Relaxed surfaces of Zr2PbO6 (P21/c)

Miller indices refer to the conventional cell with roughly a = 15.7 Å, b = 5.2 Å, c = 5.4 Å, beta = 98.1°. A slab's termination, or an adsorbate's site, needn't be the most stable one. Unless it was free, the lattice is the bulk crystal's, which may come from another functional.

A (31-1) slab (72 O, 12 Pb and 24 Zr atoms), relaxed in r2SCAN:
108
Lattice="7.549 0 0 2.6209 18.3895 0 0 0 23.9554" pbc="T T F"
O 3.148 3.668 7.519
O 6.875 10.279 7.502
O 2.518 16.164 7.609
O 5.933 6.963 7.838
O 1.851 6.544 7.877
O 2.477 0.69 8.033
O 6.136 0.446 8.129
O 5.493 12.899 8.14
O 1.874 13.118 8.11
Pb 3.814 5.454 8.4
O 4.077 9.959 8.438
O 0.527 3.549 8.504
O 5.692 4.326 8.514
Zr 3.264 17.762 8.489
Pb 7.498 5.673 8.564
Zr 7.484 11.81 8.555
O 5.063 16.651 8.598
O 7.496 16.063 8.691
Zr 6.757 18.045 8.741
Pb 5.918 8.895 8.807
O 1.739 10.755 8.77
Zr 3.525 12.079 8.763
Pb 2.298 8.702 8.909
Zr 6.382 2.353 8.968
Zr 2.348 2.57 8.985
Zr 9.29 15.02 9.041
Zr 5.772 14.774 9.062
O 4.408 1.785 9.526
O 3.847 7.324 9.516
O 7.905 8.063 9.532
O 3.794 14.177 9.609
O 0.534 1.302 9.682
O 7.457 13.708 9.735
O 2.853 4.411 10.025
O 6.473 10.788 10.008
O 2.518 16.815 10.08
O 7.191 5.625 10.703
O 3.382 11.955 10.738
O 6.467 17.978 10.727
O 6.336 2.756 11.053
O 5.778 8.407 11.075
O 5.718 15.17 11.15
O 2.418 9.029 11.153
O 2.472 2.244 11.275
O 9.388 14.7 11.323
Zr 4.548 1.445 11.616
Pb 7.82 7.541 11.651
Zr 3.892 13.842 11.712
O 6.272 0.323 11.84
Zr 0.535 1.589 11.844
Pb 3.947 7.616 11.846
O 4.533 5.55 11.926
Zr 7.475 14.004 11.925
Zr 2.695 4.386 12.03
O 2.048 6.417 11.969
O 8.122 11.972 11.987
O 5.636 12.839 12.03
Pb 6.223 10.774 12.109
Zr 9.635 16.8 12.111
O 3.898 18.066 12.116
Zr 6.278 4.548 12.243
Pb 2.35 10.848 12.305
Zr 5.622 16.945 12.34
O 0.782 3.69 12.632
O 7.698 16.146 12.681
O 4.452 3.22 12.806
O 7.752 9.36 12.802
O 4.392 9.983 12.881
O 3.834 15.633 12.903
O 3.703 0.411 13.228
O 6.788 6.434 13.217
O 2.978 12.765 13.252
O 7.652 1.574 13.876
O 3.697 7.601 13.948
O 7.317 13.978 13.931
O 2.712 4.682 14.22
O 6.376 4.213 14.346
O 9.636 17.087 14.273
O 2.265 10.327 14.424
O 6.323 11.065 14.439
O 5.762 16.604 14.43
Zr 0.88 3.37 14.914
Zr 4.398 3.616 14.893
Pb 7.872 9.687 15.047
Zr 7.822 15.82 14.971
Zr 3.788 16.036 14.988
Pb 4.252 9.494 15.148
Zr 3.413 0.345 15.214
Zr 6.645 6.31 15.193
O 8.431 7.634 15.186
O 2.674 2.326 15.265
O 5.107 1.738 15.358
Zr 2.686 6.58 15.4
Pb 2.672 12.717 15.391
O 4.478 14.064 15.442
Zr 6.906 0.627 15.466
O 6.093 8.43 15.517
O 9.642 14.841 15.452
Pb 6.356 12.935 15.555
O 8.296 5.271 15.846
O 4.677 5.49 15.816
O 4.034 17.943 15.826
O 7.693 17.7 15.923
O 4.237 11.426 16.118
O 8.319 11.845 16.078
O 7.652 2.225 16.347
O 7.022 14.721 16.436
O 3.295 8.111 16.454

A (31-1) slab with H added as an adsorbate (1 H, 72 O, 12 Pb and 24 Zr atoms), relaxed in r2SCAN with the first 69 atoms held:
109
Lattice="7.549 0 0 2.6209 18.3895 0 0 0 23.9554" pbc="T T F"
O 3.148 3.668 6.269
O 6.875 10.279 6.252
O 2.518 16.164 6.359
O 1.851 6.544 6.627
O 5.933 6.963 6.588
O 2.477 0.69 6.783
O 6.136 0.446 6.879
O 5.493 12.899 6.89
O 1.874 13.118 6.86
Pb 3.814 5.454 7.15
O 4.077 9.959 7.188
Zr 3.264 17.762 7.239
O 0.527 3.549 7.254
O 5.692 4.326 7.264
Pb 7.498 5.673 7.314
Zr 7.484 11.81 7.305
O 5.063 16.651 7.348
O 7.496 16.063 7.441
O 1.739 10.755 7.52
Zr 3.525 12.079 7.513
Zr 6.757 18.045 7.491
Pb 5.918 8.895 7.557
Zr 6.382 2.353 7.718
Zr 2.348 2.57 7.735
Pb 2.298 8.702 7.659
Zr 5.772 14.774 7.812
Zr 9.29 15.02 7.791
O 4.408 1.785 8.276
O 3.847 7.324 8.266
O 7.905 8.063 8.282
O 0.534 1.302 8.432
O 3.794 14.177 8.359
O 7.457 13.708 8.485
O 2.853 4.411 8.775
O 6.473 10.788 8.758
O 2.518 16.815 8.83
O 7.191 5.625 9.453
O 3.382 11.955 9.488
O 6.467 17.978 9.477
O 6.336 2.756 9.803
O 5.778 8.407 9.825
O 2.418 9.029 9.903
O 5.718 15.17 9.9
O 2.472 2.244 10.025
O 9.388 14.7 10.073
Zr 4.548 1.445 10.366
Pb 7.82 7.541 10.401
Zr 3.892 13.842 10.462
O 6.272 0.323 10.59
Zr 0.535 1.589 10.594
Pb 3.947 7.616 10.596
O 4.533 5.55 10.676
O 2.048 6.417 10.719
O 8.122 11.972 10.737
Zr 7.475 14.004 10.675
Zr 2.695 4.386 10.78
O 5.636 12.839 10.78
Pb 6.223 10.774 10.859
Zr 9.635 16.8 10.861
O 3.898 18.066 10.866
Zr 6.278 4.548 10.993
Pb 2.35 10.848 11.055
Zr 5.622 16.945 11.09
O 0.782 3.69 11.382
O 7.698 16.146 11.431
O 4.452 3.22 11.556
O 7.752 9.36 11.552
O 4.392 9.983 11.631
O 3.834 15.633 11.653
O 3.71 0.403 11.984
O 6.783 6.421 11.971
O 2.968 12.798 12.011
O 7.651 1.572 12.629
O 3.719 7.587 12.702
O 7.269 14.033 12.739
O 2.704 4.67 12.978
O 9.606 17.092 12.996
O 6.377 4.195 13.099
O 6.356 11.008 13.108
O 2.269 10.384 13.232
O 5.772 16.603 13.195
Zr 4.397 3.618 13.644
Zr 7.875 15.892 13.632
Zr 0.885 3.386 13.657
Zr 3.781 16.043 13.739
Pb 7.875 9.647 13.791
Zr 6.649 6.296 13.944
O 8.445 7.593 13.892
Pb 4.281 9.488 13.885
Zr 3.41 0.354 13.966
O 2.669 2.316 14.016
O 5.098 1.735 14.128
Zr 6.91 0.655 14.228
Zr 2.695 6.587 14.152
Pb 2.637 12.716 14.157
O 4.484 14.131 14.227
O 6.102 8.395 14.306
Pb 6.262 12.857 14.289
O 9.602 14.924 14.304
O 8.288 5.248 14.616
O 4.677 5.472 14.573
O 4.019 17.941 14.57
O 7.7 17.696 14.674
O 4.342 11.482 14.816
O 8.218 11.914 14.857
O 7.654 2.232 15.106
O 3.289 8.124 15.205
O 7.004 14.805 15.316
H 7.644 14.627 16.015

A (31-1) slab with H added as an adsorbate (1 H, 72 O, 12 Pb and 24 Zr atoms, net moment 1 μB), relaxed in r2SCAN with the first 69 atoms held:
109
Lattice="7.549 0 0 2.6209 18.3895 0 0 0 23.9554" pbc="T T F"
O 3.148 3.668 6.269
O 6.875 10.279 6.252
O 2.518 16.164 6.359
O 1.851 6.544 6.627
O 5.933 6.963 6.588
O 2.477 0.69 6.783
O 6.136 0.446 6.879
O 5.493 12.899 6.89
O 1.874 13.118 6.86
Pb 3.814 5.454 7.15
O 4.077 9.959 7.188
Zr 3.264 17.762 7.239
O 0.527 3.549 7.254
O 5.692 4.326 7.264
Pb 7.498 5.673 7.314
Zr 7.484 11.81 7.305
O 5.063 16.651 7.348
O 7.496 16.063 7.441
O 1.739 10.755 7.52
Zr 3.525 12.079 7.513
Zr 6.757 18.045 7.491
Pb 5.918 8.895 7.557
Zr 6.382 2.353 7.718
Zr 2.348 2.57 7.735
Pb 2.298 8.702 7.659
Zr 5.772 14.774 7.812
Zr 9.29 15.02 7.791
O 4.408 1.785 8.276
O 3.847 7.324 8.266
O 7.905 8.063 8.282
O 0.534 1.302 8.432
O 3.794 14.177 8.359
O 7.457 13.708 8.485
O 2.853 4.411 8.775
O 6.473 10.788 8.758
O 2.518 16.815 8.83
O 7.191 5.625 9.453
O 3.382 11.955 9.488
O 6.467 17.978 9.477
O 6.336 2.756 9.803
O 5.778 8.407 9.825
O 2.418 9.029 9.903
O 5.718 15.17 9.9
O 2.472 2.244 10.025
O 9.388 14.7 10.073
Zr 4.548 1.445 10.366
Pb 7.82 7.541 10.401
Zr 3.892 13.842 10.462
O 6.272 0.323 10.59
Zr 0.535 1.589 10.594
Pb 3.947 7.616 10.596
O 4.533 5.55 10.676
O 2.048 6.417 10.719
O 8.122 11.972 10.737
Zr 7.475 14.004 10.675
Zr 2.695 4.386 10.78
O 5.636 12.839 10.78
Pb 6.223 10.774 10.859
Zr 9.635 16.8 10.861
O 3.898 18.066 10.866
Zr 6.278 4.548 10.993
Pb 2.35 10.848 11.055
Zr 5.622 16.945 11.09
O 0.782 3.69 11.382
O 7.698 16.146 11.431
O 4.452 3.22 11.556
O 7.752 9.36 11.552
O 4.392 9.983 11.631
O 3.834 15.633 11.653
O 3.701 0.417 11.977
O 6.783 6.426 11.97
O 3.016 12.757 11.984
O 7.645 1.58 12.627
O 3.618 7.614 12.694
O 7.364 13.95 12.698
O 2.71 4.686 12.968
O 9.629 17.132 12.998
O 6.367 4.21 13.104
O 6.5 11.127 13.057
O 5.772 16.621 13.187
O 2.187 10.419 13.274
Zr 4.389 3.608 13.64
Zr 0.879 3.354 13.669
Zr 7.805 15.789 13.746
Zr 3.784 16.089 13.73
Pb 7.809 9.602 13.808
Zr 6.632 6.272 13.942
Pb 4.195 9.479 13.884
Zr 3.421 0.341 13.965
O 2.677 2.33 14.019
O 8.397 7.585 13.962
O 5.105 1.734 14.106
O 4.501 14.157 14.14
Zr 6.897 0.623 14.214
Zr 2.667 6.555 14.159
O 6.032 8.393 14.222
Pb 2.731 12.803 14.161
Pb 6.24 12.878 14.27
O 9.646 15.005 14.319
O 8.294 5.242 14.611
O 4.654 5.486 14.573
O 4.042 17.98 14.576
O 7.687 17.686 14.691
O 4.45 11.453 14.779
O 7.647 2.221 15.102
O 3.252 8.12 15.211
O 7.066 14.57 15.184
O 7.773 11.297 15.331
H 7.727 11.119 16.279

A (31-1) slab with H added as an adsorbate (1 H, 72 O, 12 Pb and 24 Zr atoms, net moment 1 μB), relaxed in HSE06+D4 with the first 69 atoms held:
109
Lattice="7.549 0 0 2.6209 18.3895 0 0 0 23.9554" pbc="T T F"
O 3.148 3.668 6.269
O 6.875 10.279 6.252
O 2.518 16.164 6.359
O 1.851 6.544 6.627
O 5.933 6.963 6.588
O 2.477 0.69 6.783
O 6.136 0.446 6.879
O 5.493 12.899 6.89
O 1.874 13.118 6.86
Pb 3.814 5.454 7.15
O 4.077 9.959 7.188
Zr 3.264 17.762 7.239
O 0.527 3.549 7.254
O 5.692 4.326 7.264
Pb 7.498 5.673 7.314
Zr 7.484 11.81 7.305
O 5.063 16.651 7.348
O 7.496 16.063 7.441
O 1.739 10.755 7.52
Zr 3.525 12.079 7.513
Zr 6.757 18.045 7.491
Pb 5.918 8.895 7.557
Zr 6.382 2.353 7.718
Zr 2.348 2.57 7.735
Pb 2.298 8.702 7.659
Zr 5.772 14.774 7.812
Zr 9.29 15.02 7.791
O 4.408 1.785 8.276
O 3.847 7.324 8.266
O 7.905 8.063 8.282
O 0.534 1.302 8.432
O 3.794 14.177 8.359
O 7.457 13.708 8.485
O 2.853 4.411 8.775
O 6.473 10.788 8.758
O 2.518 16.815 8.83
O 7.191 5.625 9.453
O 3.382 11.955 9.488
O 6.467 17.978 9.477
O 6.336 2.756 9.803
O 5.778 8.407 9.825
O 2.418 9.029 9.903
O 5.718 15.17 9.9
O 2.472 2.244 10.025
O 9.388 14.7 10.073
Zr 4.548 1.445 10.366
Pb 7.82 7.541 10.401
Zr 3.892 13.842 10.462
O 6.272 0.323 10.59
Zr 0.535 1.589 10.594
Pb 3.947 7.616 10.596
O 4.533 5.55 10.676
O 2.048 6.417 10.719
O 8.122 11.972 10.737
Zr 7.475 14.004 10.675
Zr 2.695 4.386 10.78
O 5.636 12.839 10.78
Pb 6.223 10.774 10.859
Zr 9.635 16.8 10.861
O 3.898 18.066 10.866
Zr 6.278 4.548 10.993
Pb 2.35 10.848 11.055
Zr 5.622 16.945 11.09
O 0.782 3.69 11.382
O 7.698 16.146 11.431
O 4.452 3.22 11.556
O 7.752 9.36 11.552
O 4.392 9.983 11.631
O 3.834 15.633 11.653
O 3.707 0.395 11.97
O 6.794 6.42 11.968
O 2.967 12.781 11.999
O 7.65 1.581 12.609
O 3.656 7.61 12.67
O 7.273 14.055 12.712
O 2.703 4.662 12.965
O 9.615 17.088 12.98
O 6.371 4.198 13.088
O 6.432 11.041 13.119
O 2.206 10.357 13.206
O 5.778 16.6 13.175
Zr 0.885 3.38 13.623
Zr 4.392 3.609 13.609
Zr 7.886 15.91 13.6
Pb 7.847 9.577 13.691
Zr 3.789 16.042 13.712
Pb 4.231 9.481 13.847
Zr 3.409 0.359 13.929
Zr 6.643 6.274 13.915
O 8.423 7.583 13.931
O 2.671 2.314 13.976
O 5.093 1.736 14.088
Zr 2.697 6.578 14.108
Pb 2.647 12.74 14.108
Zr 6.903 0.665 14.183
O 6.069 8.411 14.198
Pb 6.311 12.893 14.228
O 4.501 14.096 14.199
O 9.626 14.917 14.239
O 4.664 5.485 14.514
O 4.024 17.933 14.519
O 8.285 5.235 14.566
O 7.704 17.709 14.617
O 4.296 11.464 14.706
O 8.287 12.097 14.847
O 7.65 2.22 15.062
O 3.295 8.114 15.157
O 7.015 14.834 15.265
H 7.651 14.626 15.954

A (31-1) slab with H added as an adsorbate (1 H, 72 O, 12 Pb and 24 Zr atoms, net moment 1 μB), relaxed in HSE06+D4 with the first 69 atoms held:
109
Lattice="7.549 0 0 2.6209 18.3895 0 0 0 23.9554" pbc="T T F"
O 3.148 3.668 6.269
O 6.875 10.279 6.252
O 2.518 16.164 6.359
O 1.851 6.544 6.627
O 5.933 6.963 6.588
O 2.477 0.69 6.783
O 6.136 0.446 6.879
O 5.493 12.899 6.89
O 1.874 13.118 6.86
Pb 3.814 5.454 7.15
O 4.077 9.959 7.188
Zr 3.264 17.762 7.239
O 0.527 3.549 7.254
O 5.692 4.326 7.264
Pb 7.498 5.673 7.314
Zr 7.484 11.81 7.305
O 5.063 16.651 7.348
O 7.496 16.063 7.441
O 1.739 10.755 7.52
Zr 3.525 12.079 7.513
Zr 6.757 18.045 7.491
Pb 5.918 8.895 7.557
Zr 6.382 2.353 7.718
Zr 2.348 2.57 7.735
Pb 2.298 8.702 7.659
Zr 5.772 14.774 7.812
Zr 9.29 15.02 7.791
O 4.408 1.785 8.276
O 3.847 7.324 8.266
O 7.905 8.063 8.282
O 0.534 1.302 8.432
O 3.794 14.177 8.359
O 7.457 13.708 8.485
O 2.853 4.411 8.775
O 6.473 10.788 8.758
O 2.518 16.815 8.83
O 7.191 5.625 9.453
O 3.382 11.955 9.488
O 6.467 17.978 9.477
O 6.336 2.756 9.803
O 5.778 8.407 9.825
O 2.418 9.029 9.903
O 5.718 15.17 9.9
O 2.472 2.244 10.025
O 9.388 14.7 10.073
Zr 4.548 1.445 10.366
Pb 7.82 7.541 10.401
Zr 3.892 13.842 10.462
O 6.272 0.323 10.59
Zr 0.535 1.589 10.594
Pb 3.947 7.616 10.596
O 4.533 5.55 10.676
O 2.048 6.417 10.719
O 8.122 11.972 10.737
Zr 7.475 14.004 10.675
Zr 2.695 4.386 10.78
O 5.636 12.839 10.78
Pb 6.223 10.774 10.859
Zr 9.635 16.8 10.861
O 3.898 18.066 10.866
Zr 6.278 4.548 10.993
Pb 2.35 10.848 11.055
Zr 5.622 16.945 11.09
O 0.782 3.69 11.382
O 7.698 16.146 11.431
O 4.452 3.22 11.556
O 7.752 9.36 11.552
O 4.392 9.983 11.631
O 3.834 15.633 11.653
O 6.79 6.422 11.944
O 3.698 0.41 11.957
O 3.012 12.751 11.959
O 7.644 1.587 12.601
O 3.603 7.615 12.653
O 7.375 13.96 12.672
O 2.712 4.679 12.947
O 6.538 11.156 13.023
O 9.631 17.121 12.98
O 6.363 4.214 13.079
O 2.183 10.385 13.219
O 5.774 16.617 13.166
Zr 0.878 3.351 13.639
Zr 4.386 3.607 13.611
Zr 7.811 15.783 13.709
Zr 3.785 16.087 13.701
Pb 4.183 9.471 13.834
Pb 7.808 9.597 13.766
Zr 3.42 0.342 13.927
Zr 6.632 6.275 13.9
O 8.388 7.594 13.936
O 2.678 2.331 13.978
O 5.098 1.729 14.065
Zr 2.654 6.564 14.097
O 6.023 8.412 14.128
Pb 2.765 12.816 14.109
O 4.518 14.151 14.078
Zr 6.887 0.629 14.165
Pb 6.244 12.877 14.201
O 9.654 14.985 14.266
O 8.289 5.243 14.549
O 4.654 5.496 14.508
O 4.047 17.975 14.521
O 7.685 17.683 14.632
O 4.447 11.447 14.684
O 7.639 2.209 15.051
O 3.254 8.119 15.144
O 7.071 14.525 15.13
O 7.764 11.191 15.296
H 7.748 10.971 16.231

A (31-1) slab (72 O, 12 Pb and 24 Zr atoms), relaxed in HSE06+D4 with the first 69 atoms held:
108
Lattice="7.549 0 0 2.6209 18.3895 0 0 0 23.9554" pbc="T T F"
O 3.148 3.668 6.269
O 6.875 10.279 6.252
O 2.518 16.164 6.359
O 1.851 6.544 6.627
O 5.933 6.963 6.588
O 2.477 0.69 6.783
O 6.136 0.446 6.879
O 5.493 12.899 6.89
O 1.874 13.118 6.86
Pb 3.814 5.454 7.15
O 4.077 9.959 7.188
Zr 3.264 17.762 7.239
O 0.527 3.549 7.254
O 5.692 4.326 7.264
Pb 7.498 5.673 7.314
Zr 7.484 11.81 7.305
O 5.063 16.651 7.348
O 7.496 16.063 7.441
O 1.739 10.755 7.52
Zr 3.525 12.079 7.513
Zr 6.757 18.045 7.491
Pb 5.918 8.895 7.557
Zr 6.382 2.353 7.718
Zr 2.348 2.57 7.735
Pb 2.298 8.702 7.659
Zr 5.772 14.774 7.812
Zr 9.29 15.02 7.791
O 4.408 1.785 8.276
O 3.847 7.324 8.266
O 7.905 8.063 8.282
O 0.534 1.302 8.432
O 3.794 14.177 8.359
O 7.457 13.708 8.485
O 2.853 4.411 8.775
O 6.473 10.788 8.758
O 2.518 16.815 8.83
O 7.191 5.625 9.453
O 3.382 11.955 9.488
O 6.467 17.978 9.477
O 6.336 2.756 9.803
O 5.778 8.407 9.825
O 2.418 9.029 9.903
O 5.718 15.17 9.9
O 2.472 2.244 10.025
O 9.388 14.7 10.073
Zr 4.548 1.445 10.366
Pb 7.82 7.541 10.401
Zr 3.892 13.842 10.462
O 6.272 0.323 10.59
Zr 0.535 1.589 10.594
Pb 3.947 7.616 10.596
O 4.533 5.55 10.676
O 2.048 6.417 10.719
O 8.122 11.972 10.737
Zr 7.475 14.004 10.675
Zr 2.695 4.386 10.78
O 5.636 12.839 10.78
Pb 6.223 10.774 10.859
Zr 9.635 16.8 10.861
O 3.898 18.066 10.866
Zr 6.278 4.548 10.993
Pb 2.35 10.848 11.055
Zr 5.622 16.945 11.09
O 0.782 3.69 11.382
O 7.698 16.146 11.431
O 4.452 3.22 11.556
O 7.752 9.36 11.552
O 4.392 9.983 11.631
O 3.834 15.633 11.653
O 6.794 6.432 11.944
O 3.699 0.406 11.958
O 2.979 12.75 11.982
O 7.654 1.582 12.601
O 3.675 7.604 12.659
O 7.362 13.991 12.655
O 2.712 4.671 12.949
O 9.645 17.078 13.004
O 6.374 4.216 13.071
O 2.237 10.265 13.115
O 6.354 11.101 13.176
O 5.771 16.6 13.156
Zr 0.881 3.367 13.632
Zr 4.397 3.613 13.614
Pb 7.857 9.682 13.738
Zr 7.847 15.83 13.687
Zr 3.8 16.026 13.713
Zr 3.413 0.347 13.927
Zr 6.643 6.313 13.903
O 8.413 7.645 13.923
Pb 4.219 9.479 13.864
O 2.678 2.326 13.976
O 5.105 1.738 14.064
Zr 2.666 6.583 14.092
Pb 2.695 12.728 14.1
O 4.507 14.031 14.138
Zr 6.9 0.634 14.17
O 6.077 8.456 14.176
Pb 6.413 12.957 14.241
O 2.121 14.841 14.175
O 8.29 5.272 14.533
O 4.678 5.496 14.499
O 4.046 17.936 14.521
O 7.699 17.71 14.613
O 8.364 11.88 14.741
O 4.181 11.381 14.793
O 7.648 2.214 15.048
O 7.038 14.72 15.133
O 3.297 8.083 15.152

A (31-1) slab with H added as an adsorbate (1 H, 72 O, 12 Pb and 24 Zr atoms), relaxed in HSE06+D4 with the first 69 atoms held:
109
Lattice="7.549 0 0 2.6209 18.3895 0 0 0 23.9554" pbc="T T F"
O 3.148 3.668 6.269
O 6.875 10.279 6.252
O 2.518 16.164 6.359
O 1.851 6.544 6.627
O 5.933 6.963 6.588
O 2.477 0.69 6.783
O 6.136 0.446 6.879
O 5.493 12.899 6.89
O 1.874 13.118 6.86
Pb 3.814 5.454 7.15
O 4.077 9.959 7.188
Zr 3.264 17.762 7.239
O 0.527 3.549 7.254
O 5.692 4.326 7.264
Pb 7.498 5.673 7.314
Zr 7.484 11.81 7.305
O 5.063 16.651 7.348
O 7.496 16.063 7.441
O 1.739 10.755 7.52
Zr 3.525 12.079 7.513
Zr 6.757 18.045 7.491
Pb 5.918 8.895 7.557
Zr 6.382 2.353 7.718
Zr 2.348 2.57 7.735
Pb 2.298 8.702 7.659
Zr 5.772 14.774 7.812
Zr 9.29 15.02 7.791
O 4.408 1.785 8.276
O 3.847 7.324 8.266
O 7.905 8.063 8.282
O 0.534 1.302 8.432
O 3.794 14.177 8.359
O 7.457 13.708 8.485
O 2.853 4.411 8.775
O 6.473 10.788 8.758
O 2.518 16.815 8.83
O 7.191 5.625 9.453
O 3.382 11.955 9.488
O 6.467 17.978 9.477
O 6.336 2.756 9.803
O 5.778 8.407 9.825
O 2.418 9.029 9.903
O 5.718 15.17 9.9
O 2.472 2.244 10.025
O 9.388 14.7 10.073
Zr 4.548 1.445 10.366
Pb 7.82 7.541 10.401
Zr 3.892 13.842 10.462
O 6.272 0.323 10.59
Zr 0.535 1.589 10.594
Pb 3.947 7.616 10.596
O 4.533 5.55 10.676
O 2.048 6.417 10.719
O 8.122 11.972 10.737
Zr 7.475 14.004 10.675
Zr 2.695 4.386 10.78
O 5.636 12.839 10.78
Pb 6.223 10.774 10.859
Zr 9.635 16.8 10.861
O 3.898 18.066 10.866
Zr 6.278 4.548 10.993
Pb 2.35 10.848 11.055
Zr 5.622 16.945 11.09
O 0.782 3.69 11.382
O 7.698 16.146 11.431
O 4.452 3.22 11.556
O 7.752 9.36 11.552
O 4.392 9.983 11.631
O 3.834 15.633 11.653
O 6.791 6.417 11.949
O 3.705 0.401 11.962
O 2.964 12.788 11.993
O 7.65 1.582 12.603
O 3.7 7.595 12.664
O 7.262 14.054 12.712
O 2.706 4.664 12.956
O 9.611 17.096 12.974
O 6.372 4.2 13.075
O 6.418 11.027 13.087
O 2.239 10.347 13.194
O 5.77 16.612 13.169
Zr 0.884 3.382 13.627
Zr 4.394 3.615 13.613
Zr 7.879 15.902 13.603
Pb 7.867 9.609 13.715
Zr 3.781 16.046 13.714
Pb 4.261 9.485 13.849
Zr 3.407 0.361 13.928
Zr 6.651 6.286 13.907
O 8.438 7.584 13.877
O 2.67 2.319 13.976
O 5.092 1.738 14.083
Zr 2.697 6.59 14.098
Pb 2.65 12.743 14.112
Zr 6.9 0.663 14.179
O 6.092 8.411 14.221
Pb 6.285 12.873 14.235
O 4.484 14.115 14.191
O 9.609 14.931 14.245
O 4.675 5.481 14.513
O 4.02 17.941 14.521
O 8.28 5.238 14.563
O 7.7 17.712 14.614
O 4.332 11.484 14.698
O 8.274 12.029 14.793
O 7.646 2.222 15.058
O 3.297 8.115 15.149
O 7.001 14.835 15.262
H 7.619 14.659 15.975
